Relaxed point defects in BaCN2 (I4/mcm)

Each is one defect in a periodic cell, named by the atoms that it adds and removes. Nearby atoms may have rearranged, and its site needn't be the most stable one. Unless it was free, the lattice is the bulk crystal's, which may come from another functional.

N in place of one Ba atom (Ba15C16N33, charge -5), loosely relaxed in r2SCAN:
64
Lattice="6.0311 6.0311 -7.1844 6.0311 6.0311 7.1844 6.0311 -6.0311 -7.1844" pbc="T T T"
N 9.695 0.978 -10.863
N 13.031 2.543 -10.496
Ba 9.119 -2.734 -8.99
Ba 15.156 3.146 -9.014
Ba 9.133 2.874 -8.939
N 6.997 3.48 -7.495
N 8.113 0.72 -7.4
N 10.01 5.129 -7.315
N 6.887 -2.171 -7.221
C 8.998 -0.121 -7.188
N 12.88 3.916 -7.199
N 11.099 2.211 -7.074
C 11.99 3.05 -7.141
N 15.739 5.055 -7.109
C 14.932 5.973 -7.101
N 9.849 -0.982 -6.993
Ba 6.157 -0.008 -5.406
Ba 11.937 -0.001 -5.381
N 7.322 6.033 -5.426
Ba 12.045 6.03 -5.407
Ba 8.646 3.831 -5.292
N 3.926 0.837 -3.793
N 9.89 0.946 -3.692
N 12.942 2.22 -3.695
C 12.052 3.062 -3.66
N 4.975 3.681 -3.684
N 14.104 5.161 -3.69
C 14.923 6.087 -3.689
N 5.066 -2.009 -3.621
C 9.016 0.098 -3.552
N 6.906 2.162 -3.589
C 5.934 2.923 -3.634
N 11.169 3.932 -3.61
N 12.886 8.135 -3.589
C 12.001 9.009 -3.623
C 6.033 -2.761 -3.471
N 10.007 6.939 -3.495
N 8.113 -0.735 -3.396
Ba 6.171 6.066 -3.184
C 9.268 6.024 -3.111
N 8.595 5.103 -2.692
Ba 5.973 0.063 -1.812
Ba 9.113 2.756 -1.77
Ba 12 5.971 -1.78
N 2.584 0.948 -0.932
C 3.247 0.021 -0.512
C 12.064 8.785 -0.139
N 5.141 2.097 0.009
C 11.952 3.091 0.022
N 11.099 8.032 0.022
N 8.076 0.864 0.081
N 11 2.325 0.085
C 6.021 2.97 0.07
N 6.905 3.816 0.115
C 9.059 6.042 0.129
N 8.189 6.906 0.086
N 9.95 5.181 0.175
Ba 2.619 2.213 1.657
Ba 8.964 8.956 1.747
Ba 8.962 3.103 1.826
N 5.087 3.825 3.52
N 8.186 5.155 3.516
C 9.062 6.014 3.455
Ba 6.177 5.992 6.651

N in place of one Ba atom (Ba15C16N33, charge -2, atomic moments summing to 0.7 μB), loosely relaxed in r2SCAN:
64
Lattice="6.0311 6.0311 -7.1844 6.0311 6.0311 7.1844 6.0311 -6.0311 -7.1844" pbc="T T T"
C 12.111 3.067 -10.703
C 8.995 0.013 -10.634
N 13.007 2.233 -10.613
N 9.811 0.923 -10.535
Ba 9.108 3.037 -8.97
Ba 9.069 -2.976 -8.94
N 15.838 5.255 -7.751
N 6.964 3.808 -7.391
N 9.929 -0.867 -7.16
C 9.063 0.011 -7.155
N 8.191 0.888 -7.153
N 11.24 2.181 -7.157
C 12.132 3.032 -7.153
N 6.93 -2.119 -7.143
N 13.025 3.892 -7.15
N 10.004 5.151 -7.143
N 15.93 5.459 -6.306
Ba 6.07 -0.006 -5.365
Ba 8.984 3.112 -5.385
Ba 12.116 6.042 -5.371
N 9.94 0.886 -3.657
N 5.183 -2.113 -3.603
N 8.212 -0.88 -3.619
C 3.05 -0.029 -3.604
C 9.081 0.002 -3.639
N 3.924 0.845 -3.576
N 6.951 2.096 -3.639
N 12.974 2.131 -3.598
C 12.1 3.004 -3.603
N 11.23 3.88 -3.605
N 9.979 6.901 -3.615
N 12.958 8.173 -3.582
C 6.044 2.932 -3.502
N 14.188 5.135 -3.54
C 9.134 5.996 -3.522
N 5.139 3.744 -3.357
N 8.309 5.096 -3.422
Ba 6.046 6.021 -2.057
Ba 6.092 0.011 -1.784
Ba 9.041 2.978 -1.808
Ba 12.091 6.031 -1.787
Ba 9.083 8.963 -1.827
N 2.304 0.923 -0.181
N 11.171 2.233 -0.213
C 3.129 0.023 -0.066
C 12.064 3.062 -0.082
C 12.085 9.028 -0.075
N 8.088 0.988 0.023
N 5.183 2.163 0.047
C 6.058 3.037 0.032
N 6.933 3.907 0.014
N 9.949 5.157 0.032
C 9.07 6.027 0.023
N 8.199 6.901 0.011
N 11.174 8.193 0.049
C 9.007 0.13 0.092
Ba 2.951 2.923 1.796
Ba 9.162 2.911 1.818
Ba 6.033 6.021 1.766
Ba 9.122 9.024 1.89
N 5.169 3.878 3.542
C 6.049 3.013 3.57
N 8.209 5.13 3.556
Ba 6.16 6.071 5.521

N in place of one C atom (Ba16C15N33, charge +1), loosely relaxed in r2SCAN:
64
Lattice="6.0311 6.0311 -7.1844 6.0311 6.0311 7.1844 6.0311 -6.0311 -7.1844" pbc="T T T"
C 9.047 -0.001 -10.777
N 9.921 0.875 -10.795
N 12.938 2.142 -10.831
Ba 12.045 0.029 -8.972
Ba 9.08 3.003 -8.98
Ba 15.059 3.019 -8.971
N 6.033 -3.016 -7.185
N 6.866 -2.18 -7.183
N 9.889 -0.903 -7.185
C 9.018 -0.027 -7.184
N 8.142 0.846 -7.183
N 11.189 2.141 -7.186
C 6.031 3.014 -7.185
C 12.062 3.016 -7.185
N 6.921 3.872 -7.183
N 12.935 3.89 -7.183
N 9.884 5.197 -7.184
N 15.981 5.186 -7.188
Ba 12.062 0.031 -5.386
Ba 9.067 3.009 -5.387
Ba 15.052 3.027 -5.397
Ba 6.044 5.957 -5.352
Ba 12.068 6.009 -5.391
Ba 6.009 0.074 -5.348
C 6.033 -3.013 -3.647
N 5.159 -2.138 -3.645
N 8.174 -0.874 -3.615
C 3.017 -0.001 -3.593
C 9.048 0.001 -3.592
N 3.89 0.874 -3.592
N 9.921 0.876 -3.569
N 6.904 2.141 -3.594
C 6.031 3.015 -3.593
N 5.159 3.889 -3.593
N 8.177 5.156 -3.595
N 14.205 5.155 -3.575
C 9.051 6.03 -3.592
N 9.924 6.904 -3.59
N 12.936 8.174 -3.592
N 12.935 2.139 -3.54
C 12.061 3.014 -3.538
N 11.187 3.889 -3.538
Ba 6.027 -0.026 -1.796
Ba 3.09 2.998 -1.832
Ba 8.974 3.037 -1.84
Ba 12.037 6.113 -1.836
C 2.98 0.041 0.001
C 9.074 0.027 -0.002
N 2.105 0.918 0.001
N 8.202 0.904 -0.001
N 5.177 2.123 -0.003
N 11.23 2.18 -0.001
C 6.034 3.014 -0.001
N 6.89 3.905 0.002
N 9.961 5.115 -0.002
C 9.085 5.993 -0.001
N 8.212 6.867 0
N 11.173 8.187 -0.002
Ba 3.079 2.987 1.831
Ba 8.969 3.037 1.839
C 6.032 3.017 3.593
N 5.16 3.891 3.594
N 8.175 5.155 3.589
Ba 6.042 5.962 5.341

C in place of one N atom (Ba16C17N31, charge -1), loosely relaxed in r2SCAN:
64
Lattice="6.0311 6.0311 -7.1844 6.0311 6.0311 7.1844 6.0311 -6.0311 -7.1844" pbc="T T T"
Ba 12.043 0.054 -12.595
N 9.923 0.878 -10.755
N 12.934 2.144 -10.727
C 12.062 3.018 -10.729
Ba 8.989 -2.998 -8.959
Ba 9.043 3.026 -8.988
C 6.897 -2.148 -7.183
N 9.955 -0.839 -7.187
C 9.076 0.029 -7.186
N 8.209 0.909 -7.185
N 11.196 2.149 -7.187
C 12.069 3.022 -7.185
N 6.893 3.901 -7.183
N 12.942 3.896 -7.183
N 9.96 5.126 -7.187
N 15.93 5.136 -7.184
C 9.077 5.991 -7.186
C 15.06 6.013 -7.184
Ba 8.995 -2.996 -5.413
Ba 6.044 -0.058 -5.412
Ba 9.05 3.02 -5.384
Ba 12.059 6.044 -5.381
N 8.177 -0.869 -3.559
C 3.017 0.002 -3.592
C 9.049 0.004 -3.586
N 3.889 0.876 -3.589
N 9.922 0.877 -3.613
N 6.91 2.148 -3.576
N 12.94 2.146 -3.644
C 6.038 3.023 -3.593
C 12.068 3.02 -3.642
N 5.165 3.897 -3.611
N 11.195 3.892 -3.643
N 8.176 5.159 -3.593
N 14.21 5.163 -3.632
C 9.048 6.033 -3.593
C 15.082 6.036 -3.602
N 9.92 6.907 -3.593
N 12.942 8.18 -3.612
N 5.158 -2.14 -3.542
Ba 6.032 0.013 -1.805
Ba 12.049 0.05 -1.771
Ba 9.096 2.997 -1.78
Ba 6.045 6.03 -1.798
Ba 12.082 5.971 -1.774
Ba 9.057 9.045 -1.804
N 2.167 0.823 0
N 8.154 0.853 0.001
N 5.155 2.145 -0.002
N 11.114 2.063 0.002
C 6.034 3.012 0
C 12.015 2.968 0.001
N 6.913 3.88 0.001
N 9.868 5.184 0.001
C 9.006 6.064 0.001
N 8.142 6.948 0.002
N 11.19 8.173 -0.002
C 12.057 9.053 0
Ba 9.104 2.998 1.781
Ba 6.034 6.028 1.794
Ba 9.061 9.038 1.803
C 6.038 3.023 3.591
N 5.165 3.897 3.611
N 8.175 5.159 3.589
